Relaxed structures from a DFT study of an adlayer of Me-amd on Ni/Si-terminated NiSi(010) (axes b < a < c)

They can include metastable forms and reference structures, such as a clean host or a free molecule. Learned potentials proposed many of the starting structures, and made any amorphous part.

A slab (60 Ni and 60 Si atoms), relaxed in rev-vdW-DF2 with the first 48 atoms held:
120
Lattice="15.2252 0 0 -4.7476 11.3801 0 0 0 25" pbc="T T F"
Ni 6.304 1.151 6
Ni 13.917 1.151 6
Ni 0.941 2.584 6
Ni 8.554 2.584 6
Si 3.21 2.788 6
Si 10.822 2.788 6
Si -1.292 3.429 6
Si 6.32 3.429 6
Ni 2.184 4.944 6
Ni 9.797 4.944 6
Ni 4.434 6.378 6
Ni 12.046 6.378 6
Si -0.91 6.582 6
Si 6.702 6.582 6
Si 2.2 7.222 6
Si 9.813 7.222 6
Ni -1.936 8.738 6
Ni 5.677 8.738 6
Ni 0.314 10.171 6
Ni 7.926 10.171 6
Si 2.582 10.375 6
Si 10.195 10.375 6
Si -1.92 11.015 6
Si 5.693 11.015 6
Si 4.785 0.365 7.682
Si 12.397 0.365 7.682
Si 0.283 1.005 7.682
Si 7.895 1.005 7.682
Ni 2.552 1.209 7.682
Ni 10.164 1.209 7.682
Ni 4.801 2.643 7.682
Ni 12.414 2.643 7.682
Si 0.665 4.158 7.682
Si 8.277 4.158 7.682
Si 3.775 4.798 7.682
Si 11.388 4.798 7.682
Ni -1.569 5.003 7.682
Ni 6.044 5.003 7.682
Ni 0.681 6.436 7.682
Ni 8.294 6.436 7.682
Si 4.157 7.952 7.682
Si 11.77 7.952 7.682
Si -0.345 8.592 7.682
Si 7.268 8.592 7.682
Ni 1.924 8.796 7.682
Ni 9.537 8.796 7.682
Ni -3.439 10.229 7.682
Ni 4.174 10.229 7.682
Si 10.81 2.788 9.35
Si -1.291 3.415 9.349
Si -0.923 6.582 9.349
Si 2.202 7.208 9.349
Si 2.569 10.375 9.35
Si 5.694 11.001 9.349
Ni 6.297 1.142 9.36
Ni 13.91 1.141 9.359
Ni 0.934 2.577 9.36
Ni 8.546 2.578 9.359
Si 3.199 2.787 9.352
Si 6.32 3.416 9.351
Ni 2.178 4.934 9.359
Ni 9.79 4.935 9.359
Ni 4.427 6.37 9.36
Ni 12.038 6.371 9.359
Si 6.691 6.581 9.351
Si 9.813 7.209 9.351
Ni -1.943 8.728 9.36
Ni 5.67 8.727 9.359
Ni 0.305 10.165 9.36
Ni 7.919 10.164 9.36
Si 10.183 10.374 9.351
Si -1.92 11.003 9.351
Si 4.78 0.375 11.045
Si 12.392 0.376 11.043
Si 0.291 1.003 11.046
Si 7.904 1.003 11.044
Ni 2.56 1.189 11.028
Ni 10.173 1.189 11.023
Ni 4.782 2.651 11.028
Ni 12.395 2.651 11.023
Si 0.661 4.168 11.043
Si 8.274 4.168 11.046
Si 3.785 4.796 11.046
Si 11.398 4.795 11.044
Ni -1.558 4.983 11.022
Ni 6.054 4.982 11.028
Ni 0.661 6.444 11.023
Ni 8.274 6.444 11.028
Si 4.153 7.962 11.043
Si 11.766 7.961 11.045
Si -0.336 8.589 11.044
Si 7.277 8.589 11.046
Ni 1.933 8.776 11.022
Ni 9.546 8.776 11.028
Ni -3.459 10.237 11.028
Ni 4.154 10.238 11.023
Ni 6.283 1.123 12.582
Ni 13.893 1.128 12.581
Ni 0.916 2.563 12.579
Ni 8.533 2.559 12.579
Ni 2.161 4.92 12.582
Ni 9.777 4.915 12.583
Ni 4.408 6.356 12.579
Ni 12.025 6.352 12.578
Ni -1.957 8.709 12.583
Ni 5.653 8.714 12.582
Ni 0.292 10.146 12.578
Ni 7.9 10.15 12.579
Si 3.164 2.855 12.669
Si 10.782 2.85 12.669
Si -1.223 3.394 12.673
Si 6.394 3.387 12.672
Si -0.951 6.645 12.669
Si 6.656 6.649 12.669
Si 2.269 7.186 12.671
Si 9.886 7.18 12.671
Si 2.54 10.438 12.669
Si 10.148 10.443 12.669
Si -1.847 10.974 12.672
Si 5.761 10.98 12.672
